Relaxed point defects in HfK2Te3 (C2/m)

Each is one defect in a periodic cell, named by the atoms that it adds and removes. Nearby atoms may have rearranged, and its site needn't be the most stable one. Unless it was free, the lattice is the bulk crystal's, which may come from another functional.

Hf in place of one Te atom (Hf9K16Te23, charge -3, atomic moments summing to 0.5 μB), relaxed in r2SCAN+rVV10:
48
Lattice="-6.4403 -6.6756 8.0455 -6.4403 6.6756 8.0455 -8.9547 -6.6756 -8.0002" pbc="T T T"
Hf -9.439 -6.674 -6.844
K -6.441 -4.71 -3.946
K -10.099 -6.653 -3.582
Te -12.825 -10.848 -1.737
Te -12.827 -2.508 -1.722
Te -9.07 -4.16 -1.566
Te -5.298 -2.514 -1.647
Te -12.549 -6.675 -1.535
Hf -7.662 -2.27 0.034
Hf -11.564 -8.964 0.061
Hf -11.566 -4.392 0.076
K -11.947 0.001 0.322
Te -10.567 -6.676 1.632
Te -6.169 -4.124 1.715
Te -10.107 -2.491 1.719
Te -6.726 0.002 1.653
Te -13.887 -9.181 1.754
Te -13.902 -4.182 1.761
K -16.61 -8.731 4.045
K -8.976 -4.686 4.004
K -16.614 -4.613 4.042
K -5.069 -1.963 4.01
K -9.076 -0.001 3.988
K -5.082 1.971 4.022
K -12.84 -6.68 4.112
K -12.885 -1.962 4.083
Te -7.944 -2.406 6.221
Te -7.943 2.397 6.222
Te -7.308 -6.677 6.411
Te -11.739 -4.151 6.385
Te -15.516 -2.505 6.469
Te -11.245 0.002 6.513
Te -15.204 -6.674 6.563
Hf -6.315 -4.149 7.835
Hf -6.319 4.142 7.837
K -10.364 -6.664 7.973
K -6.436 -0.008 8.039
Hf -14.103 -4.4 8.057
Hf -10.138 -2.285 8.064
Hf -10.124 2.301 8.074
K -14.07 0 8.176
Te -8.689 -4.306 9.683
Te -16.545 -4.18 9.747
Te -9.241 0.006 9.71
Te -8.696 4.316 9.684
Te -12.607 -2.555 9.757
K -15.408 -1.996 12.045
K -11.512 -0.012 12.073

Hf in place of one K atom (Hf9K15Te24, charge +3), loosely relaxed in r2SCAN+rVV10:
48
Lattice="-6.4403 -6.6756 8.0455 -6.4403 6.6756 8.0455 -8.9547 -6.6756 -8.0002" pbc="T T T"
K -6.494 -4.577 -4.069
K -10.409 -6.674 -3.914
Te -5.279 -2.56 -1.668
Te -13.019 -10.815 -1.569
Te -9.203 -4.182 -1.635
Te -13.019 -2.535 -1.567
Te -12.861 -6.675 -1.461
Hf -15.393 -11.129 0.045
K -7.7 -6.676 0.019
Hf -7.701 -2.274 0.024
Hf -11.505 -8.946 0.05
Hf -11.505 -4.407 0.051
K -11.537 0.001 0.054
Te -14.124 -8.893 1.612
Te -10.594 -6.676 1.607
Te -14.12 -4.451 1.616
Te -6.793 0.001 1.613
Te -6.194 -4.184 1.68
Te -10.118 -2.562 1.712
Te -14.492 0 1.699
K -12.936 -2.097 3.972
K -5.109 -2.005 3.966
K -9.078 0.001 3.984
K -5.112 2.003 3.968
K -16.723 -8.679 4.118
K -12.759 -6.675 4.103
K -16.726 -4.672 4.12
K -8.908 -4.597 4.101
Te -7.345 -6.676 6.391
Te -11.719 -4.114 6.374
Te -15.645 -2.494 6.408
Te -15.044 -6.676 6.476
Te -7.71 -2.211 6.488
Te -11.241 0 6.483
Te -7.714 2.216 6.475
K -10.299 -6.677 8.035
Hf -10.337 -2.271 8.039
Hf -6.441 0.003 8.047
Hf -10.335 2.273 8.038
Hf -6.441 4.448 8.043
Hf -14.138 -4.401 8.065
Te -8.976 -0.001 9.548
Te -8.816 -4.14 9.653
Te -12.637 -2.491 9.725
Te -8.817 4.139 9.658
Te -16.557 -4.113 9.756
K -11.428 -0.001 12.004
K -15.343 -2.097 12.159

Hf in place of one K atom (Hf9K15Te24, charge +2, atomic moments summing to 0.6 μB), loosely relaxed in r2SCAN+rVV10:
48
Lattice="-6.4403 -6.6756 8.0455 -6.4403 6.6756 8.0455 -8.9547 -6.6756 -8.0002" pbc="T T T"
K -6.508 -4.585 -4.079
K -10.392 -6.673 -3.933
Te -5.285 -2.567 -1.671
Te -13.007 -10.815 -1.579
Te -9.21 -4.185 -1.627
Te -13.004 -2.535 -1.574
Te -12.842 -6.673 -1.473
K -7.699 -6.676 0.02
Hf -7.702 -2.288 0.023
Hf -11.54 -8.943 0.066
Hf -11.537 -4.408 0.068
K -11.537 0.003 0.064
Te -14.125 -8.896 1.613
Te -10.583 -6.675 1.613
Te -14.124 -4.456 1.613
Te -6.794 0 1.608
Te -6.185 -4.184 1.67
Te -10.114 -2.564 1.719
Te -14.469 0.001 1.702
K -12.947 -2.087 3.966
K -5.119 -2.009 3.974
K -9.061 0.002 4.01
K -5.122 2.008 3.975
K -16.713 -8.683 4.111
K -12.776 -6.677 4.078
K -16.717 -4.667 4.114
K -8.89 -4.589 4.122
Te -7.368 -6.677 6.387
Te -11.724 -4.112 6.369
Te -15.654 -2.493 6.418
Te -15.042 -6.676 6.48
Te -7.713 -2.22 6.475
Te -11.254 0 6.474
Te -7.711 2.22 6.476
K -10.3 -6.679 8.025
Hf -6.441 -4.453 8.044
Hf -10.301 -2.267 8.02
Hf -6.442 -0.001 8.044
Hf -10.298 2.268 8.022
Hf -6.44 4.453 8.045
Hf -14.137 -4.387 8.066
Te -8.995 -0.002 9.561
Te -8.833 -4.141 9.661
Te -12.628 -2.49 9.716
Te -8.829 4.138 9.667
Te -16.553 -4.108 9.76
K -11.445 -0.002 12.021
K -15.33 -2.091 12.169

One K vacancy (Hf18K35Te54, charge -1), relaxed in r2SCAN+rVV10:
107
Lattice="-2.5916 13.3512 8.0342 2.5143 0 16.0457 14.1379 6.6756 -8.0681" pbc="T T T"
K 9.163 4.729 -4.078
K 12.848 11.33 -4.05
Te 6.251 4.145 -1.695
Te 10.798 6.672 -1.717
Te 13.946 9.239 -1.676
Te 10.087 10.812 -1.694
K 7.798 6.671 -0.112
K 15.376 6.676 -0.07
Hf 11.573 8.909 -0.051
Hf 3.862 4.409 -0.016
Hf 7.708 11.08 -0.022
K 11.547 13.351 -0.036
Hf 11.521 17.793 -0.017
Te 1.473 4.148 1.649
Te 9.157 4.15 1.634
Te 4.857 6.675 1.559
Te 12.508 6.673 1.598
Te 9.164 9.193 1.637
Te 13.004 10.83 1.643
Te 8.64 13.344 1.58
Te 9.149 17.464 1.607
Te 5.297 2.527 1.663
Te 5.309 10.823 1.654
K 2.386 1.947 4.047
K 6.41 4.681 3.99
K 2.57 6.668 3.98
K 10.242 6.672 3.986
K 6.42 8.661 3.983
K 14.098 8.665 3.968
K 2.536 11.359 4.014
K 10.248 11.369 3.988
K 6.385 13.357 4.018
K 10.245 15.372 3.983
Te 3.64 4.136 6.335
Te 15.694 6.68 6.347
Te 3.645 9.202 6.348
Te 11.334 9.193 6.325
Te 7.478 10.826 6.346
Te 0.319 6.683 6.42
Te 7.998 6.674 6.409
Te -0.21 10.835 6.361
Te 4.1 13.35 6.442
Te 11.848 13.358 6.386
Te 7.482 15.879 6.355
Te 11.346 17.464 6.358
Hf 5.097 2.264 8.005
Hf 1.248 4.416 8.038
Hf 8.961 4.409 8.006
K 5.097 6.666 8.003
K 12.823 6.676 8.01
Hf 1.247 8.948 8.022
Hf 8.956 8.94 8.006
Hf 5.083 11.09 8.022
Hf 12.815 11.088 7.975
K 8.96 13.352 8.009
Hf 5.094 15.616 8.019
Hf 12.793 15.614 8.002
Hf 8.979 17.788 7.986
K 1.157 13.356 8.112
Te 2.213 6.693 9.628
Te 9.91 6.674 9.597
Te 14.261 9.238 9.62
Te 6.056 13.347 9.613
Te 13.76 13.344 9.591
Te 2.722 2.522 9.689
Te 6.564 4.148 9.672
Te -1.132 9.213 9.691
Te 6.554 9.193 9.676
Te 2.702 10.832 9.697
Te 10.42 10.81 9.67
Te -1.841 13.354 9.717
Te 10.415 15.879 9.684
K 3.808 4.687 12.033
K -0.042 6.683 12.038
K 7.683 6.669 12.026
K 11.676 8.616 11.958
K 3.803 8.673 12.032
K 7.671 11.351 12.01
K 11.512 13.342 12.007
K 3.79 13.355 12.021
K 7.663 15.336 12.011
K 11.508 18.04 12.013
K -0.208 11.408 12.087
Te 8.766 9.197 14.348
Te 12.602 15.874 14.336
Te 4.904 2.524 14.381
Te 1.056 4.149 14.361
Te 5.414 6.677 14.433
Te 1.05 9.216 14.373
Te 4.915 10.828 14.37
Te 1.562 13.349 14.447
Te 9.256 13.336 14.42
Te 4.903 15.876 14.373
Te 8.744 17.503 14.358
K 2.51 6.673 16.035
Hf 6.387 8.934 16.024
Hf 2.513 11.085 16.04
K 6.371 13.358 16.042
Hf 10.221 15.612 16.01
Hf 2.49 2.239 16.062
Te 3.471 13.352 17.637
Te 3.989 9.197 17.699
Te 0.134 10.833 17.72
Te 7.827 15.89 17.711
K 1.221 8.659 20.059
K 1.226 13.353 20.059
K 5.059 15.344 20.056
